Relaxed point defects in N6Mg8Zn (P-1)

Each is one defect in a periodic cell, named by the atoms that it adds and removes. Nearby atoms may have rearranged, and its site needn't be the most stable one. Unless it was free, the lattice is the bulk crystal's, which may come from another functional.

One N vacancy (Mg40N29Zn5, charge +3), loosely relaxed in r2SCAN:
74
Lattice="6.1533 7.4977 -0.1498 -5.8163 1.0104 -7.7354 -2.7808 8.4974 7.2678" pbc="T T T"
N -3.334 3.96 -6.6
N -0.412 7.626 -6.445
Mg -3.198 5.787 -5.438
Mg 1.528 7.9 -5.387
Mg -0.897 9.352 -5.393
Mg -2.781 2.383 -5.27
Mg -5.112 3.827 -5.321
Mg -0.435 6.184 -5.023
N 1.243 9.624 -4.366
N -5.507 5.509 -4.261
N -2.38 9.222 -3.949
N -1.971 5.811 -3.798
N -1.452 2.381 -3.689
Mg -4.442 8.93 -2.935
Mg -2.608 10.962 -2.893
Mg -3.967 5.576 -2.814
Mg -2.114 7.571 -2.77
Mg -0.172 9.529 -2.84
Mg -0.69 12.951 -2.799
Mg -3.476 2.176 -2.673
Mg -1.623 4.149 -2.677
Mg 0.296 6.127 -2.533
N -1.265 14.669 -1.923
N -0.767 11.195 -1.774
N -0.296 7.854 -1.669
N -4.366 10.768 -1.669
N 0.175 4.397 -1.523
N -3.874 7.364 -1.518
N -3.359 3.992 -1.39
N 3.237 8.091 -1.447
Mg -6.21 10.563 -0.645
Mg 0.911 11.351 -0.568
Mg -4.468 12.602 -0.594
Zn -2.199 15.443 -0.561
Mg -5.762 7.164 -0.509
Mg 1.366 7.948 -0.433
Zn -1.484 10.258 -0.377
Mg 1.83 4.57 -0.308
Mg -3.892 9.117 -0.255
Mg 3.25 9.881 -0.151
Mg -3.386 5.769 -0.13
Zn -1.327 7.462 -0.124
Zn -0.25 1.656 -0.032
Zn -0.951 4.422 -0.006
Mg 3.744 6.531 -0.018
N -5.693 9.017 0.797
N 0.965 13.12 0.802
N 1.452 9.722 0.879
N 1.935 6.332 1.01
N -2.137 9.125 0.97
N -1.663 5.89 1.111
N -1.186 2.616 1.251
Mg 1.689 11.503 2.01
Mg -5.01 7.479 2.085
Mg -0.235 9.49 2.082
Mg -0.637 12.936 2.144
Mg 0.221 6.138 2.233
Mg 2.087 8.114 2.217
Mg -2.187 7.449 2.344
Mg -2.677 10.493 2.382
Mg -1.687 4.2 2.522
N -1.198 14.662 3.038
N -0.736 11.186 3.12
N -0.088 7.865 3.287
N -3.721 7.527 3.69
N 2.875 11.598 3.675
Mg 0.853 11.317 4.581
Mg 0.356 14.785 4.559
Mg 2.696 13.348 4.711
Mg -1.46 7.865 4.831
Mg -3.936 9.227 4.79
Mg -1.984 11.281 4.769
N -2.054 9.515 5.83
N 0.897 13.177 5.874

One N vacancy (Mg40N29Zn5, charge -3), loosely relaxed in r2SCAN:
74
Lattice="6.1533 7.4977 -0.1498 -5.8163 1.0104 -7.7354 -2.7808 8.4974 7.2678" pbc="T T T"
N -3.596 3.857 -6.684
N -0.364 7.443 -6.467
Mg 1.452 7.766 -5.475
Mg -3.3 5.663 -5.41
Mg -0.484 5.653 -5.358
Mg -0.956 9.095 -5.415
Mg -2.821 2.336 -5.31
Mg -5.215 3.683 -5.337
N -5.393 5.421 -4.286
N 1.243 9.521 -4.346
N -2.414 9.171 -3.913
N -1.927 5.763 -3.81
N -1.489 2.347 -3.674
Mg -4.492 8.878 -2.872
Mg -0.718 12.915 -2.897
Mg 0.313 6.179 -2.782
Mg -2.115 7.511 -2.759
Mg -0.189 9.603 -2.842
Mg -2.614 10.895 -2.766
Mg -3.483 2.087 -2.659
Mg -1.638 4.097 -2.655
Mg -3.977 5.514 -2.748
N -7.303 7.222 -1.9
N -0.237 7.849 -1.724
N -4.437 10.674 -1.689
N -0.83 11.202 -1.709
N 0.228 4.456 -1.642
N -3.854 7.329 -1.523
N -3.413 3.935 -1.397
N 3.259 8.025 -1.424
Mg -6.268 10.491 -0.681
Mg -5.768 7.169 -0.495
Mg 0.823 11.32 -0.455
Mg 1.875 4.459 -0.35
Mg 1.416 7.827 -0.421
Zn -2.305 14.541 -0.433
Zn -1.173 8.682 -0.346
Mg -4.407 12.513 -0.322
Zn -0.701 5.119 -0.201
Mg -3.855 9.222 -0.183
Zn -0.226 1.745 -0.054
Mg -3.309 5.795 -0.071
Mg 3.254 9.868 -0.113
Zn -1.767 12.209 -0.12
Mg 3.839 6.415 0.002
N -5.702 8.992 0.796
N 1.415 9.678 0.899
N 1.152 13.14 0.887
N 1.917 6.271 1.013
N -2.208 9.122 1.12
N -1.653 5.745 1.23
N 4.879 9.852 1.206
Mg -2.864 10.882 1.996
Mg -0.354 9.562 2.144
Mg -0.638 12.891 2.053
Mg -2.224 7.423 2.238
Mg -5.05 7.48 2.151
Mg 1.602 11.49 2.185
Mg 0.182 6.09 2.289
Mg 1.99 8.133 2.263
Mg -1.732 4.054 2.402
N -0.995 14.654 3.045
N -0.043 7.859 3.266
N -0.371 11.256 3.252
N -3.691 7.49 3.728
N 2.987 11.547 3.746
Mg -1.92 11.289 4.6
Mg 0.399 14.711 4.587
Mg 2.77 13.33 4.738
Mg -1.506 7.899 4.78
Mg -3.909 9.227 4.769
Mg 0.948 11.308 4.773
N -2.066 9.601 5.753
N 0.909 13.145 5.902

One N vacancy (Mg40N29Zn5, charge +1), loosely relaxed in r2SCAN:
74
Lattice="6.1533 7.4977 -0.1498 -5.8163 1.0104 -7.7354 -2.7808 8.4974 7.2678" pbc="T T T"
N -3.374 3.896 -6.587
N -0.399 7.476 -6.435
Mg -3.285 5.722 -5.373
Mg 1.487 7.83 -5.377
Mg -0.945 9.174 -5.394
Mg -5.154 3.714 -5.334
Mg -2.805 2.32 -5.235
Mg -0.406 5.871 -5.188
N -5.403 5.44 -4.283
N 1.27 9.553 -4.325
N -2.396 9.169 -3.917
N -1.905 5.755 -3.804
N -1.389 2.374 -3.697
Mg -4.431 8.885 -2.891
Mg -2.617 10.907 -2.855
Mg -0.672 12.922 -2.906
Mg -3.964 5.503 -2.762
Mg -2.1 7.506 -2.771
Mg -0.198 9.58 -2.834
Mg 0.298 6.132 -2.667
Mg -3.495 2.104 -2.62
Mg -1.632 4.099 -2.638
N -7.375 7.142 -1.822
N -0.232 7.839 -1.719
N -4.383 10.731 -1.651
N -0.819 11.231 -1.732
N 0.223 4.41 -1.562
N -3.857 7.331 -1.52
N -3.391 3.933 -1.399
N 3.264 8.025 -1.442
Mg -6.228 10.534 -0.639
Zn -2.191 15.338 -0.581
Mg -5.723 7.149 -0.535
Mg 0.883 11.255 -0.547
Mg -4.414 12.561 -0.464
Mg 1.409 7.859 -0.421
Mg 1.879 4.471 -0.3
Zn -1.227 8.494 -0.326
Zn -1.84 11.896 -0.256
Mg -3.851 9.171 -0.208
Zn -0.261 1.684 -0.058
Zn -0.757 5.04 -0.143
Mg -3.351 5.765 -0.088
Mg 3.281 9.871 -0.108
Mg 3.764 6.462 0.001
N -5.71 8.985 0.795
N 0.951 13.086 0.781
N 1.432 9.682 0.89
N 1.918 6.275 1.016
N -2.203 9.161 1.08
N -1.726 5.756 1.242
N -1.218 2.381 1.344
Mg -5.064 7.45 2.106
Mg -0.301 9.489 2.116
Mg 1.627 11.481 2.065
Mg -0.666 12.904 2.09
Mg -2.249 7.445 2.236
Mg -2.659 10.763 2.198
Mg 0.168 6.096 2.282
Mg 2.02 8.102 2.253
Mg -1.728 4.053 2.413
N -1.121 14.62 3.03
N -0.629 11.211 3.162
N -0.024 7.851 3.298
N -3.736 7.458 3.689
N 2.9 11.531 3.684
Mg 0.385 14.706 4.574
Mg -3.919 9.192 4.74
Mg -2.004 11.239 4.707
Mg 0.868 11.276 4.659
Mg 2.721 13.291 4.695
Mg -1.463 7.849 4.783
N -2.059 9.503 5.812
N 0.938 13.122 5.919

One N vacancy (Mg40N29Zn5, charge -1), loosely relaxed in r2SCAN:
74
Lattice="6.1533 7.4977 -0.1498 -5.8163 1.0104 -7.7354 -2.7808 8.4974 7.2678" pbc="T T T"
N -3.359 3.946 -6.6
N -0.32 7.861 -6.591
Mg 1.508 7.942 -5.484
Mg -5.122 3.784 -5.401
Mg -3.25 5.74 -5.419
Mg -2.723 2.387 -5.297
Mg -0.466 6.177 -5.251
Mg -0.91 9.392 -5.311
N -5.402 5.49 -4.305
N 1.214 9.627 -4.323
N -2.403 9.229 -3.914
N -1.92 5.83 -3.829
N -1.405 2.389 -3.711
Mg -4.396 8.959 -2.89
Mg -2.583 10.983 -2.872
Mg -0.632 12.981 -2.859
Mg -3.938 5.568 -2.794
Mg -2.084 7.564 -2.763
Mg -3.462 2.16 -2.68
Mg -1.599 4.148 -2.69
Mg 0.293 6.124 -2.655
Mg -0.179 9.566 -2.72
N -1.26 14.666 -1.924
N -0.79 11.263 -1.772
N -0.26 7.806 -1.681
N -4.337 10.794 -1.66
N 0.203 4.415 -1.579
N -3.838 7.372 -1.524
N -3.365 3.973 -1.411
N 3.268 8.084 -1.45
Mg -6.204 10.639 -0.66
Mg -5.758 7.251 -0.532
Mg 0.865 11.307 -0.536
Mg 1.393 7.901 -0.434
Mg -4.322 12.68 -0.374
Zn -2.426 14.554 -0.37
Mg 1.852 4.529 -0.334
Mg -3.767 9.217 -0.194
Zn -1.887 11.495 -0.182
Mg -3.349 5.766 -0.101
Zn -1.334 7.721 -0.108
Mg 3.286 9.869 -0.138
Zn -0.873 4.319 -0.003
Mg 3.792 6.48 -0.033
Zn -0.338 1.002 0.121
N -5.652 9.068 0.786
N 0.961 13.135 0.774
N 1.465 9.703 0.892
N 1.962 6.316 1.007
N -1.636 5.809 1.119
N -2.169 8.957 1.115
N -1.139 2.566 1.202
Mg -0.819 12.92 1.969
Mg -5.079 7.477 2.079
Mg -0.314 9.452 2.058
Mg 1.519 11.511 2.102
Mg 0.2 6.122 2.205
Mg 2.046 8.111 2.243
Mg -2.655 10.638 2.171
Mg -2.273 7.357 2.364
Mg -1.75 4.141 2.454
N -1.168 14.702 2.967
N -0.585 11.225 3.146
N -0.009 7.84 3.321
N -3.822 7.472 3.704
N 2.875 11.6 3.672
Mg 0.363 14.761 4.524
Mg -3.892 9.226 4.741
Mg -1.981 11.251 4.722
Mg 0.872 11.338 4.688
Mg 2.711 13.35 4.721
Mg -1.4 7.864 4.898
N -2.044 9.541 5.806
N 0.891 13.183 5.877

One N vacancy (Mg40N29Zn5, charge +2, atomic moments summing to 0.4 μB), relaxed in r2SCAN:
74
Lattice="6.1533 7.4977 -0.1498 -5.8163 1.0104 -7.7354 -2.7808 8.4974 7.2678" pbc="T T T"
N -3.363 3.944 -6.602
N -0.406 7.611 -6.431
Mg -3.204 5.778 -5.44
Mg 1.5 7.891 -5.373
Mg -0.904 9.329 -5.388
Mg -2.794 2.372 -5.265
Mg -5.124 3.82 -5.327
Mg -0.415 6.021 -5.123
N -5.501 5.51 -4.268
N 1.244 9.624 -4.349
N -2.392 9.217 -3.953
N -1.953 5.798 -3.812
N -1.441 2.381 -3.69
Mg -4.43 8.94 -2.923
Mg -2.605 10.958 -2.906
Mg -3.96 5.57 -2.812
Mg -2.097 7.557 -2.792
Mg -0.169 9.523 -2.814
Mg -0.686 12.951 -2.814
Mg -3.467 2.162 -2.659
Mg -1.618 4.143 -2.674
Mg 0.304 6.118 -2.582
N -1.25 14.67 -1.929
N -0.762 11.2 -1.787
N -0.284 7.827 -1.68
N -4.344 10.76 -1.649
N 0.196 4.389 -1.537
N -3.858 7.363 -1.515
N -3.357 3.988 -1.39
N 3.252 8.083 -1.436
Mg -6.205 10.591 -0.642
Mg 0.909 11.338 -0.562
Mg -5.756 7.16 -0.512
Mg -4.349 12.598 -0.469
Zn -2.206 15.389 -0.545
Mg 1.369 7.928 -0.434
Mg 1.862 4.528 -0.312
Zn -1.591 10.428 -0.341
Mg -3.897 9.116 -0.236
Mg -3.388 5.763 -0.119
Zn -1.345 7.525 -0.132
Mg 3.247 9.882 -0.137
Zn -0.263 1.641 -0.043
Zn -0.926 4.456 -0.014
Mg 3.752 6.52 -0.004
N -5.705 9.01 0.799
N 0.956 13.111 0.785
N 1.444 9.722 0.885
N 1.934 6.327 1.015
N -2.139 9.171 0.973
N -1.664 5.914 1.106
N -1.187 2.611 1.249
Mg -0.718 12.925 2.045
Mg -5.077 7.452 2.112
Mg -0.261 9.5 2.089
Mg 1.611 11.506 2.063
Mg 0.208 6.145 2.232
Mg 2.064 8.121 2.22
Mg -2.226 7.49 2.334
Mg -2.689 10.696 2.272
Mg -1.71 4.205 2.503
N -1.148 14.657 3.031
N -0.664 11.219 3.13
N -0.079 7.873 3.289
N -3.748 7.503 3.692
N 2.881 11.6 3.681
Mg 0.865 11.337 4.649
Mg 0.368 14.753 4.573
Mg -1.983 11.261 4.735
Mg 2.71 13.345 4.72
Mg -1.444 7.863 4.836
Mg -3.925 9.222 4.759
N -2.047 9.516 5.821
N 0.938 13.166 5.918

One N vacancy (Mg40N29Zn5, charge -2, atomic moments summing to 0.4 μB), loosely relaxed in r2SCAN:
74
Lattice="6.1533 7.4977 -0.1498 -5.8163 1.0104 -7.7354 -2.7808 8.4974 7.2678" pbc="T T T"
N -3.407 3.944 -6.621
N -0.32 7.811 -6.579
Mg 1.527 7.923 -5.468
Mg -2.646 2.412 -5.355
Mg -5.131 3.757 -5.403
Mg -3.251 5.722 -5.426
Mg -0.424 6.118 -5.25
Mg -0.895 9.348 -5.29
N -5.385 5.47 -4.307
N 1.161 9.612 -4.312
N -2.406 9.235 -3.907
N -1.914 5.816 -3.841
N -1.402 2.392 -3.716
Mg -4.435 8.934 -2.897
Mg -0.633 12.984 -2.869
Mg -3.943 5.559 -2.788
Mg -2.092 7.557 -2.784
Mg -2.62 10.983 -2.82
Mg -3.487 2.152 -2.704
Mg -1.609 4.141 -2.686
Mg -0.216 9.602 -2.703
Mg 0.29 6.128 -2.635
N -7.375 7.182 -1.79
N -0.268 7.822 -1.682
N -4.451 10.75 -1.746
N -0.82 11.299 -1.745
N 0.178 4.41 -1.576
N -3.821 7.364 -1.538
N 3.262 8.075 -1.454
N -3.379 3.963 -1.42
Mg -6.252 10.622 -0.68
Mg -5.73 7.251 -0.516
Mg 0.838 11.337 -0.511
Mg 1.393 7.891 -0.43
Mg -4.378 12.636 -0.427
Mg 1.828 4.524 -0.345
Zn -2.334 14.448 -0.341
Mg -3.763 9.344 -0.2
Mg 3.274 9.857 -0.153
Mg -3.296 5.777 -0.102
Zn -1.362 7.865 -0.146
Zn -1.877 11.809 -0.12
Zn -0.874 4.284 0.01
Mg 3.81 6.429 -0.04
Zn -0.369 0.951 0.13
N -5.646 9.088 0.787
N 1.077 13.173 0.817
N 1.46 9.7 0.898
N 1.968 6.309 1.002
N -1.616 5.749 1.143
N -1.16 2.526 1.211
N -2.221 8.927 1.159
Mg -0.725 12.975 1.986
Mg -4.929 7.55 2.05
Mg -0.33 9.458 2.065
Mg -2.628 10.71 2.122
Mg 1.557 11.514 2.101
Mg 0.208 6.093 2.186
Mg 2.043 8.108 2.245
Mg -2.208 7.307 2.376
Mg -1.749 4.105 2.464
N -1.175 14.713 3.019
N -0.594 11.229 3.147
N -0.034 7.813 3.294
N -3.769 7.47 3.738
N 2.883 11.592 3.691
Mg 0.366 14.753 4.505
Mg -3.902 9.236 4.739
Mg -1.996 11.249 4.716
Mg 0.843 11.328 4.663
Mg 2.71 13.336 4.764
Mg -1.443 7.875 4.881
N -2.088 9.543 5.809
N 0.84 13.166 5.848

One Mg vacancy (Mg39N30Zn5, charge -2), loosely relaxed in r2SCAN:
74
Lattice="6.1533 7.4977 -0.1498 -5.8163 1.0104 -7.7354 -2.7808 8.4974 7.2678" pbc="T T T"
N -3.515 3.994 -6.725
N -0.367 7.528 -6.451
Mg -3.292 5.709 -5.408
Mg -0.367 5.801 -5.353
Mg 1.564 7.897 -5.358
Mg -0.877 9.212 -5.371
Mg -5.019 3.647 -5.279
N -5.37 5.451 -4.301
N 1.061 9.503 -4.259
N -1.853 5.747 -3.851
N -2.466 9.142 -3.946
N -1.281 2.335 -3.388
Mg -0.73 12.909 -2.958
Mg -3.365 2.088 -2.896
Mg -4.394 8.912 -2.914
Mg -2.566 10.89 -2.916
Mg -3.97 5.48 -2.765
Mg 0.303 6.12 -2.797
Mg -2.113 7.471 -2.817
Mg -0.175 9.494 -2.716
Mg -1.603 4.12 -2.59
N -7.354 7.168 -1.853
N -0.772 11.187 -1.773
N -0.308 7.721 -1.653
N 0.27 4.425 -1.59
N -3.846 7.291 -1.553
N -4.28 10.728 -1.577
N 3.218 7.988 -1.457
N -3.385 3.95 -1.417
Mg -5.747 7.037 -0.557
Zn -1.99 15.702 -0.617
Mg 0.904 11.254 -0.528
Mg 1.919 4.501 -0.36
Mg 1.406 7.851 -0.446
Mg -6.163 10.577 -0.44
Mg -3.922 9.035 -0.257
Zn -1.912 11.494 -0.317
Mg -4.361 12.646 -0.284
Zn -0.626 5.334 -0.23
Zn -1.317 8.354 -0.237
Mg 3.304 9.83 -0.189
Zn -0.031 2.131 -0.102
Mg -3.341 5.71 -0.083
Mg 3.813 6.471 0.009
N -5.775 8.786 0.666
N 0.953 13.013 0.761
N 1.402 9.675 0.859
N 1.899 6.301 1.005
N -2.774 12.475 1.037
N -2.297 9.23 1.086
N -1.68 5.863 1.207
N -1.222 2.41 1.305
Mg -3.464 10.772 2.013
Mg -0.88 12.776 2.019
Mg 0.949 14.808 1.959
Mg 1.986 8.151 2.209
Mg -0.404 9.587 2.151
Mg 1.553 11.495 2.194
Mg -1.672 4.085 2.335
Mg 0.179 6.135 2.302
Mg -2.324 7.496 2.274
N -1.036 14.613 2.996
N -0.028 7.897 3.288
N -0.335 11.271 3.26
N -3.802 7.443 3.69
N 3.045 11.572 3.703
Mg -2.009 11.175 4.528
Mg 0.396 14.681 4.572
Mg -1.356 7.897 4.826
Mg 0.917 11.305 4.825
Mg 2.769 13.333 4.751
Mg -3.886 9.129 4.902
N -1.986 9.488 5.902
N 1.009 13.144 5.968

One Mg vacancy (Mg39N30Zn5, charge -1, atomic moments summing to 0.7 μB), relaxed in r2SCAN:
74
Lattice="6.1533 7.4977 -0.1498 -5.8163 1.0104 -7.7354 -2.7808 8.4974 7.2678" pbc="T T T"
N -3.514 3.993 -6.724
N -0.363 7.522 -6.439
Mg -3.309 5.709 -5.412
Mg -0.385 5.786 -5.356
Mg 1.56 7.898 -5.379
Mg -0.882 9.213 -5.375
Mg -5.025 3.64 -5.284
N -5.371 5.445 -4.305
N 1.066 9.491 -4.254
N -2.458 9.139 -3.942
N -1.866 5.717 -3.848
N -1.287 2.32 -3.408
Mg -0.724 12.917 -2.951
Mg -3.386 2.079 -2.867
Mg -4.387 8.907 -2.919
Mg -2.565 10.895 -2.914
Mg -3.976 5.476 -2.764
Mg 0.301 6.109 -2.792
Mg -2.119 7.457 -2.813
Mg -0.188 9.487 -2.715
Mg -1.61 4.107 -2.556
N -7.351 7.182 -1.857
N -0.771 11.187 -1.779
N -0.311 7.71 -1.658
N 0.264 4.414 -1.589
N -3.844 7.289 -1.551
N -4.282 10.732 -1.586
N 3.22 7.994 -1.453
N -3.386 3.944 -1.419
Mg -5.742 7.036 -0.562
Zn -1.995 15.675 -0.604
Mg 0.905 11.251 -0.532
Mg 1.917 4.505 -0.359
Mg 1.399 7.858 -0.446
Mg -6.158 10.58 -0.445
Mg -3.917 9.037 -0.263
Zn -1.908 11.486 -0.32
Mg -4.36 12.639 -0.29
Zn -0.624 5.333 -0.225
Zn -1.331 8.319 -0.238
Mg 3.304 9.834 -0.179
Zn -0.013 2.163 -0.101
Mg -3.342 5.708 -0.08
Mg 3.813 6.475 0.023
N -5.77 8.788 0.665
N 0.951 13.014 0.764
N 1.406 9.676 0.86
N 1.895 6.307 1.001
N -2.774 12.465 1.037
N -2.294 9.223 1.085
N -1.68 5.865 1.209
N -1.217 2.408 1.305
Mg 0.953 14.814 1.947
Mg -3.476 10.754 1.98
Mg -0.878 12.777 1.983
Mg -0.4 9.594 2.121
Mg 1.99 8.155 2.211
Mg 1.563 11.493 2.179
Mg -1.665 4.085 2.331
Mg 0.176 6.14 2.303
Mg -2.31 7.497 2.28
N -1.032 14.607 2.999
N -0.029 7.913 3.283
N -0.334 11.28 3.255
N -3.808 7.476 3.697
N 3.039 11.591 3.701
Mg -1.999 11.182 4.528
Mg 0.386 14.696 4.579
Mg -1.338 7.916 4.836
Mg 0.928 11.315 4.822
Mg 2.773 13.343 4.773
Mg -3.874 9.139 4.963
N -1.982 9.508 5.897
N 1.006 13.158 5.965

One interstitial N atom (Mg40N31Zn5, charge +1, atomic moments summing to 1.4 μB), loosely relaxed in r2SCAN:
76
Lattice="6.1533 7.4977 -0.1498 -5.8163 1.0104 -7.7354 -2.7808 8.4974 7.2678" pbc="T T T"
N -3.393 3.91 -6.621
N -0.407 7.49 -6.466
Mg -5.18 3.766 -5.517
Mg 1.484 7.784 -5.525
Mg -3.346 5.727 -5.378
Mg -1.134 9.114 -5.417
Mg -2.568 2.414 -5.29
Mg -0.512 5.785 -5.282
N 0.609 9.398 -4.367
N -5.37 5.411 -4.341
N -4.296 2.246 -4.166
N -1.968 5.74 -3.84
N -2.463 9.145 -3.846
N -1.28 2.395 -3.627
Mg -0.653 12.926 -3.006
Mg -2.667 10.961 -2.897
Mg -3.961 5.436 -2.774
Mg -2.167 7.419 -2.754
Mg -4.414 8.909 -2.85
Mg 0.404 6.189 -2.727
Mg -0.524 9.486 -2.675
Mg -1.54 4.175 -2.639
Mg -3.165 2.154 -2.488
N -1.224 14.579 -1.972
N -0.752 11.259 -1.836
N -0.286 7.762 -1.663
N 0.291 4.478 -1.603
N -4.365 10.765 -1.643
N -3.867 7.317 -1.499
N -3.33 3.936 -1.367
N 3.331 8.044 -1.389
Mg -6.218 10.591 -0.64
Mg 0.912 11.235 -0.566
Zn -2.308 15.116 -0.583
Mg -5.727 7.151 -0.535
Mg 1.407 7.885 -0.415
Zn -1.688 11.965 -0.423
Mg -4.324 12.58 -0.362
Mg 1.916 4.462 -0.324
Zn -0.689 5.172 -0.202
Zn -1.308 8.258 -0.204
Mg -3.836 9.203 -0.19
Zn -0.358 1.464 -0.056
Mg -3.374 5.759 -0.068
Mg 3.75 6.465 0.003
Mg 3.268 9.888 -0.026
N -5.689 9.04 0.794
N 0.906 13.086 0.757
N 1.409 9.678 0.904
N 1.906 6.299 1.021
N -2.701 12.61 0.977
N -2.209 9.162 1.13
N -1.701 5.807 1.207
N 4.924 9.833 1.19
Mg -0.819 12.965 2.039
Mg -5.122 7.449 2.135
Mg -0.336 9.497 2.147
Mg 1.477 11.519 2.113
Mg -2.599 10.893 2.15
Mg -1.791 4.052 2.333
Mg 0.148 6.099 2.286
Mg -2.279 7.455 2.287
Mg 1.931 8.104 2.296
N -0.986 14.736 3.038
N -0.574 11.263 3.169
N -0.025 7.842 3.328
N 2.896 11.551 3.635
N -3.758 7.431 3.693
Mg 0.451 14.726 4.586
Mg -3.814 9.157 4.702
Mg -2.017 11.233 4.701
Mg 0.838 11.315 4.717
Mg 2.736 13.28 4.668
Mg -1.413 7.813 4.847
N -2.032 9.488 5.811
N 1.007 13.152 5.966

One interstitial N atom (Mg40N31Zn5, charge +3), loosely relaxed in r2SCAN:
76
Lattice="6.1533 7.4977 -0.1498 -5.8163 1.0104 -7.7354 -2.7808 8.4974 7.2678" pbc="T T T"
N -3.187 4.012 -6.391
N -0.782 7.282 -6.147
Mg -2.863 2.174 -5.262
Mg -5.069 3.829 -5.304
Mg -3.44 5.968 -5.308
Mg 1.571 7.752 -5.303
Mg -0.9 9.574 -5.182
Mg -1.417 4.349 -5.047
N -0.675 7.175 -4.994
N 1.197 9.553 -4.366
N -5.384 5.581 -4.311
N -2.446 9.166 -3.943
N -1.412 2.593 -3.781
N -2.035 5.729 -3.761
Mg -0.686 12.929 -2.953
Mg 0.371 6.127 -2.95
Mg -4.456 8.954 -2.914
Mg -2.575 10.938 -2.932
Mg -2.119 7.51 -2.781
Mg -4 5.551 -2.721
Mg -0.14 9.469 -2.68
Mg -3.5 2.243 -2.636
Mg -1.601 4.166 -2.357
N -1.265 14.608 -1.867
N -0.759 11.2 -1.827
N -0.261 7.675 -1.706
N -4.333 10.755 -1.654
N 0.314 4.506 -1.571
N -3.831 7.393 -1.495
N -3.41 3.991 -1.373
N 3.311 8.143 -1.442
Mg -6.214 10.509 -0.674
Mg -5.724 7.224 -0.504
Mg 1.409 7.954 -0.47
Mg 0.875 11.353 -0.542
Mg -4.344 12.503 -0.466
Zn -2.055 13.78 -0.423
Mg 1.958 4.493 -0.267
Zn -0.487 5.552 -0.257
Zn -1.855 10.98 -0.276
Zn -1.396 8.005 -0.222
Mg -3.876 9.151 -0.224
Zn -0.212 1.904 -0.083
Mg -3.352 5.792 -0.072
Mg 3.754 6.51 -0.125
Mg 3.283 9.935 -0.093
N -5.707 8.995 0.795
N 0.954 13.123 0.759
N 1.447 9.734 0.873
N -2.648 12.527 0.868
N 1.911 6.375 0.976
N -2.126 9.32 0.954
N -1.654 6.052 1.137
N -1.176 2.525 1.342
Mg -0.821 12.967 1.998
Mg 1.096 14.86 2.022
Mg -0.237 9.55 2.088
Mg 1.554 11.561 2.075
Mg 2.073 8.193 2.189
Mg -2.561 10.79 2.242
Mg -1.717 4.262 2.298
Mg 0.125 6.264 2.32
Mg -2.196 7.648 2.331
N -0.559 11.276 3.13
N -0.791 14.671 3.066
N -0.141 7.952 3.358
N 2.954 11.607 3.637
N -3.649 7.582 3.757
Mg 0.927 11.324 4.641
Mg 0.485 14.807 4.596
Mg -3.89 9.368 4.726
Mg -1.839 11.381 4.721
Mg 2.752 13.352 4.711
Mg -1.574 7.866 4.918
N -2.033 9.661 5.811
N 1.016 13.161 5.97

One interstitial N atom (Mg40N31Zn5, charge -1), loosely relaxed in r2SCAN:
76
Lattice="6.1533 7.4977 -0.1498 -5.8163 1.0104 -7.7354 -2.7808 8.4974 7.2678" pbc="T T T"
N -3.41 3.824 -6.604
N -0.321 7.46 -6.425
Mg -1.003 9.125 -5.505
Mg -5.188 3.683 -5.328
Mg -3.285 5.6 -5.311
Mg -0.468 5.759 -5.297
Mg 1.469 7.784 -5.326
Mg -2.855 2.268 -5.215
N -5.321 5.444 -4.312
N 1.324 9.544 -4.322
N -2.299 9.214 -3.878
N -1.866 5.684 -3.768
N -1.404 2.3 -3.699
Mg -0.611 12.956 -3.002
Mg -0.22 9.544 -2.909
Mg -2.076 7.476 -2.834
Mg -4.412 8.877 -2.848
Mg 2.681 9.557 -2.763
Mg -2.567 10.921 -2.838
Mg -3.917 5.467 -2.742
Mg 0.305 6.04 -2.699
Mg -1.615 4.027 -2.594
N -7.329 7.132 -1.83
N -0.255 7.811 -1.783
N -0.7 11.261 -1.846
N 0.18 4.254 -1.583
N -4.341 10.695 -1.623
N -3.825 7.301 -1.519
N -3.382 3.882 -1.4
N 3.29 8.013 -1.399
Mg -6.214 10.504 -0.627
Mg 0.935 11.211 -0.563
Zn -2.109 15.429 -0.596
Mg -5.688 7.107 -0.512
Mg 1.388 7.885 -0.494
Mg 1.91 4.255 -0.43
Zn -1.63 12.015 -0.443
Zn -1.272 8.341 -0.331
Mg -4.308 12.511 -0.326
Zn -0.159 2.026 -0.164
Mg -3.84 9.129 -0.193
Zn -0.491 5.279 -0.1
Mg -3.306 5.698 -0.079
Mg 3.306 9.823 -0.099
Mg 3.754 6.396 0.081
N 1.383 6.043 0.389
N -5.705 8.936 0.802
N 0.924 13.054 0.761
N 1.426 9.685 0.882
N -2.675 12.567 0.973
N -2.19 9.137 1.074
N -1.733 5.794 1.233
N -1.206 2.389 1.336
N 2.348 6.438 1.572
Mg -2.784 10.824 2.046
Mg -0.827 12.888 2.047
Mg 1.021 14.876 2.034
Mg -0.341 9.49 2.094
Mg 1.507 11.505 2.118
Mg -2.281 7.437 2.238
Mg -1.77 4.082 2.329
Mg 0.283 6.148 2.289
Mg 2.059 8.299 2.36
N -0.992 14.62 3.101
N -0.502 11.221 3.16
N 0.01 7.891 3.327
N -3.709 7.43 3.731
N 2.918 11.526 3.674
Mg -1.997 11.17 4.57
Mg 0.9 11.244 4.72
Mg 2.748 13.265 4.734
Mg 0.397 14.673 4.665
Mg -1.46 7.851 4.766
Mg -3.909 9.162 4.791
N -2.031 9.507 5.808
N 1.013 13.057 5.976
